Relaxed structures: I41/amd WB(001) on P-31c Ti3O(10-10)

10 cells of WB(001) on 2 of Ti3O(10-10), with [130] along [0001]; the film is strained by +3.8% and −4.2% in the plane and +0.4% along its normal. The learned potential PET-MAD placed the film on the substrate, for up to three pairs of terminations. DFT then relaxed up to 6 Å on each side of the interface, with the rest of the substrate held and the rest of the film rigid, and the same atoms of each slab alone.

The interface (60 B, 24 O, 72 Ti and 60 W atoms), relaxed in r2SCAN+rVV10:
216
Lattice="0 9.4619 0 -10.2539 0 0 0 0 38.4" pbc="T T F"
Ti -6.137 1.183 6.81
Ti -1.01 1.183 6.81
O -7.692 2.365 6.786
O -2.565 2.365 6.786
Ti -9.249 3.546 6.811
Ti -4.122 3.546 6.811
Ti -6.102 5.914 6.792
Ti -0.975 5.914 6.792
Ti -9.275 8.275 6.793
Ti -4.149 8.275 6.793
Ti -8.616 1.082 8.112
Ti -3.489 1.082 8.112
Ti -6.774 3.647 8.117
Ti -1.647 3.647 8.117
O -5.129 7.1 8.133
O -0.002 7.1 8.133
O -5.131 2.365 8.151
O -0.004 2.365 8.151
Ti -8.569 5.843 8.224
Ti -3.442 5.843 8.224
Ti -6.812 8.351 8.232
Ti -1.685 8.351 8.232
Ti -5.963 1.13 9.673
Ti -0.836 1.13 9.673
Ti -9.42 3.602 9.67
Ti -4.293 3.602 9.67
Ti -5.993 5.863 9.654
Ti -0.866 5.863 9.654
O -7.691 7.095 9.683
O -2.564 7.095 9.683
Ti -9.39 8.326 9.654
Ti -4.263 8.326 9.654
Ti -8.555 1.105 11.149
Ti -3.428 1.105 11.149
O -5.127 2.367 11.132
O 0 2.367 11.132
Ti -8.512 5.838 11.142
Ti -3.385 5.838 11.142
Ti -6.868 8.357 11.141
Ti -1.741 8.357 11.141
Ti -6.824 3.625 11.151
Ti -1.697 3.625 11.151
Ti -5.993 1.109 12.575
Ti -0.866 1.109 12.575
O -7.69 2.365 12.601
O -2.564 2.365 12.601
Ti -9.387 3.622 12.575
Ti -4.261 3.622 12.575
Ti -5.993 5.84 12.626
Ti -0.866 5.84 12.626
O -7.69 7.096 12.601
O -2.564 7.096 12.601
Ti -9.387 8.353 12.626
Ti -4.261 8.353 12.626
Ti -8.505 1.116 14.082
Ti -3.37 1.108 14.073
Ti -6.882 3.623 14.073
Ti -1.747 3.615 14.082
Ti -8.562 5.843 14.065
Ti -3.436 5.845 14.051
O -5.126 7.097 14.069
O 0 7.096 14.078
Ti -6.816 8.348 14.051
Ti -1.691 8.35 14.065
Ti -5.936 5.846 15.533
Ti -0.81 5.837 15.54
Ti -4.315 8.348 15.533
Ti -9.444 8.356 15.54
Ti -0.855 1.149 15.593
Ti -5.986 1.153 15.551
O -7.69 2.369 15.559
O -2.562 2.362 15.56
Ti -9.398 3.583 15.594
Ti -4.264 3.58 15.551
Ti -8.572 1.127 17.008
Ti -3.455 1.104 16.97
Ti -6.796 3.628 16.968
Ti -1.679 3.606 17.01
Ti -8.585 5.776 17.031
Ti -3.462 5.769 16.985
Ti -6.788 8.427 16.982
Ti -1.666 8.418 17.033
O -5.125 2.366 17.076
O -10.252 7.097 17.061
O -5.126 7.097 17.073
O -10.252 2.367 17.16
O -7.675 7.122 18.07
O -2.574 7.073 18.075
Ti -5.993 1.177 18.528
Ti -4.258 3.556 18.527
Ti -0.938 5.924 18.522
Ti -9.309 8.271 18.522
Ti -0.975 1.218 18.607
Ti -9.269 3.514 18.609
Ti -6.075 5.965 18.559
Ti -4.177 8.23 18.558
B -9.29 0.519 20.063
B -0.953 4.219 20.07
B -4.143 5.239 20.133
B -6.105 8.96 20.137
B -5.124 2.369 20.329
B -10.25 7.1 20.314
B -2.027 1.439 20.55
B -8.219 3.298 20.552
B -7.186 6.189 20.559
B -3.06 8.011 20.558
W -4.051 0.506 20.729
W -6.196 4.232 20.733
W -7.241 1.38 20.817
W -3.003 3.358 20.813
W -9.207 5.239 20.78
W -1.038 8.961 20.779
W -10.249 2.368 20.941
W -5.122 7.099 20.9
W -2.023 6.126 20.957
W -8.223 8.074 20.958
W -5.121 2.369 22.64
W -9.252 0.467 22.673
W -0.994 4.271 22.673
W -4.132 5.19 22.663
W -10.25 7.1 22.671
W -6.111 9.009 22.663
W -2.03 1.405 22.754
W -8.215 3.332 22.755
W -7.135 6.13 22.759
W -3.11 8.07 22.757
B -7.178 1.421 23.341
B -3.066 3.317 23.34
B -4.104 0.497 23.371
B -10.25 2.369 23.407
B -6.14 4.24 23.37
B -9.222 5.219 23.383
B -2.072 6.158 23.359
B -5.122 7.1 23.392
B -8.172 8.042 23.359
B -1.023 8.98 23.383
B -5.63 0.956 24.404
B -8.709 1.893 24.438
B -1.535 2.845 24.437
B -4.614 3.781 24.404
B -0.505 5.681 24.421
B -3.593 6.622 24.439
B -6.652 7.577 24.44
B -9.74 8.518 24.421
B -2.56 0.005 24.486
B -7.685 4.732 24.486
W -7.682 0.004 25.123
W -3.604 1.909 25.139
W -6.639 2.829 25.139
W -2.562 4.734 25.123
W -8.724 6.639 25.143
W -1.521 7.561 25.143
W -0.492 0.945 25.157
W -9.753 3.793 25.157
W -5.612 5.675 25.156
W -4.631 8.525 25.156
W -2.559 0.003 26.91
W -5.635 0.95 26.91
W -8.711 1.896 26.91
W -1.534 2.842 26.91
W -4.61 3.788 26.91
W -7.686 4.734 26.91
W -0.508 5.681 26.91
W -3.584 6.627 26.91
W -6.661 7.573 26.91
W -9.737 8.519 26.91
B -7.684 0.005 27.621
B -0.506 0.951 27.621
B -3.582 1.897 27.621
B -6.659 2.843 27.621
B -9.735 3.789 27.621
B -2.557 4.736 27.621
B -5.633 5.682 27.621
B -8.709 6.628 27.621
B -1.532 7.574 27.621
B -4.608 8.52 27.621
B -4.095 0.478 28.694
B -7.171 1.424 28.694
B -10.247 2.37 28.694
B -3.069 3.317 28.694
B -6.145 4.263 28.694
B -9.222 5.209 28.694
B -2.044 6.155 28.694
B -5.12 7.101 28.694
B -8.196 8.048 28.694
B -1.018 8.994 28.694
W -9.224 0.477 29.331
W -2.046 1.423 29.331
W -5.123 2.369 29.331
W -8.199 3.316 29.331
W -1.021 4.262 29.331
W -4.097 5.208 29.331
W -7.173 6.154 29.331
W -10.249 7.1 29.331
W -3.072 8.046 29.331
W -6.148 8.993 29.331
W -4.095 0.478 31.162
W -7.171 1.424 31.162
W -10.247 2.371 31.162
W -3.069 3.317 31.162
W -6.146 4.263 31.162
W -9.222 5.209 31.162
W -2.044 6.155 31.162
W -5.12 7.101 31.162
W -8.196 8.048 31.162
W -1.019 8.994 31.162
B -9.221 0.479 31.646
B -2.043 1.425 31.646
B -5.119 2.371 31.646
B -8.195 3.317 31.646
B -1.018 4.263 31.646
B -4.094 5.21 31.646
B -7.17 6.156 31.646
B -10.246 7.102 31.646
B -3.068 8.048 31.646
B -6.144 8.994 31.646

The strained slab of I41/amd WB(001) alone (60 B and 60 W atoms), relaxed in r2SCAN+rVV10:
120
Lattice="0 9.4619 0 -10.2539 0 0 0 0 25.6" pbc="T T F"
B -9.218 0.478 7.196
B -2.04 1.425 7.196
B -5.116 2.371 7.197
B -8.192 3.317 7.196
B -1.015 4.263 7.196
B -4.091 5.209 7.197
B -7.167 6.155 7.196
B -10.243 7.102 7.196
B -3.065 8.048 7.196
B -6.142 8.994 7.196
W -4.091 0.478 7.667
W -7.167 1.424 7.667
W -10.243 2.371 7.667
W -3.066 3.317 7.667
W -6.142 4.263 7.667
W -9.218 5.209 7.667
W -2.04 6.155 7.667
W -5.116 7.101 7.667
W -8.193 8.048 7.667
W -1.015 8.994 7.667
W -9.217 0.479 9.483
W -2.04 1.425 9.483
W -5.116 2.371 9.483
W -8.192 3.317 9.483
W -1.014 4.263 9.483
W -4.091 5.21 9.483
W -7.167 6.156 9.483
W -10.243 7.102 9.483
W -3.065 8.048 9.483
W -6.141 8.994 9.483
B -4.09 0.479 10.142
B -7.167 1.425 10.142
B -10.243 2.371 10.142
B -3.065 3.317 10.142
B -6.141 4.263 10.142
B -9.217 5.21 10.142
B -2.04 6.156 10.142
B -5.116 7.102 10.142
B -8.192 8.048 10.142
B -1.014 8.994 10.142
B -2.552 0.006 11.223
B -5.628 0.952 11.223
B -8.704 1.898 11.223
B -1.526 2.844 11.223
B -4.603 3.79 11.223
B -7.679 4.737 11.223
B -0.501 5.683 11.223
B -3.577 6.629 11.223
B -6.653 7.575 11.223
B -9.73 8.521 11.223
W -7.679 0.006 11.913
W -0.501 0.952 11.913
W -3.577 1.898 11.913
W -6.653 2.844 11.913
W -9.729 3.79 11.913
W -2.552 4.737 11.913
W -5.628 5.683 11.913
W -8.704 6.629 11.913
W -1.526 7.575 11.913
W -4.602 8.521 11.913
W -2.552 0.006 13.688
W -5.628 0.952 13.688
W -8.704 1.898 13.688
W -1.527 2.844 13.688
W -4.603 3.79 13.688
W -7.679 4.737 13.688
W -0.501 5.683 13.688
W -3.577 6.629 13.688
W -6.654 7.575 13.688
W -9.73 8.521 13.688
B -7.677 0.007 14.399
B -0.499 0.953 14.399
B -3.575 1.899 14.399
B -6.651 2.845 14.399
B -9.728 3.792 14.399
B -2.55 4.738 14.399
B -5.626 5.684 14.399
B -8.702 6.63 14.399
B -1.524 7.576 14.399
B -4.601 8.523 14.399
B -4.087 0.48 15.472
B -7.164 1.427 15.472
B -10.24 2.373 15.472
B -3.062 3.319 15.472
B -6.138 4.265 15.472
B -9.214 5.211 15.472
B -2.037 6.158 15.472
B -5.113 7.104 15.472
B -8.189 8.05 15.472
B -1.011 8.996 15.472
W -9.217 0.479 16.109
W -2.039 1.426 16.109
W -5.115 2.372 16.109
W -8.192 3.318 16.109
W -1.014 4.264 16.109
W -4.09 5.21 16.109
W -7.166 6.156 16.109
W -10.242 7.103 16.109
W -3.065 8.049 16.109
W -6.141 8.995 16.109
W -4.088 0.48 17.94
W -7.164 1.427 17.94
W -10.24 2.373 17.94
W -3.062 3.319 17.94
W -6.138 4.265 17.94
W -9.215 5.211 17.94
W -2.037 6.158 17.94
W -5.113 7.104 17.94
W -8.189 8.05 17.94
W -1.012 8.996 17.94
B -9.214 0.481 18.425
B -2.036 1.427 18.425
B -5.112 2.373 18.425
B -8.188 3.32 18.425
B -1.01 4.266 18.425
B -4.087 5.212 18.425
B -7.163 6.158 18.425
B -10.239 7.104 18.425
B -3.061 8.05 18.425
B -6.137 8.997 18.425
